Relaxed crystal structures

BaZn(O2)2 (I-42d), relaxed in r2SCAN:
{"group": "I-42d", "cell": {"a": 7.044, "c": 7.221}, "sites": [["Zn", "4a", 0, 0, 0], ["Ba", "4b", 0, 0, 0.5], ["O", "16e", 0.1605, 0.1515, 0.1622]]}

PbZnO2 (P3121), relaxed in r2SCAN:
{"group": "P3_121", "cell": {"a": 5.617, "c": 7.042}, "sites": [["Pb", "3b", 0.3034, 0, "5/6"], ["Zn", "3a", 0.4282, 0, "1/3"], ["O", "6c", 0.3619, 0.2279, 0.1664]]}

Mg5Zn3O8 (I4/mmm), relaxed in r2SCAN:
{"group": "I4/mmm", "cell": {"a": 5.984, "c": 8.456}, "sites": [["Zn", "2a", 0, 0, 0], ["Zn", "4c", 0, 0.5, 0], ["Mg", "2b", 0, 0, 0.5], ["Mg", "8f", 0.25, 0.25, 0.25], ["O", "8h", 0.2521, 0.2521, 0], ["O", "4e", 0, 0, 0.2528], ["O", "4d", 0, 0.5, 0.25]]}
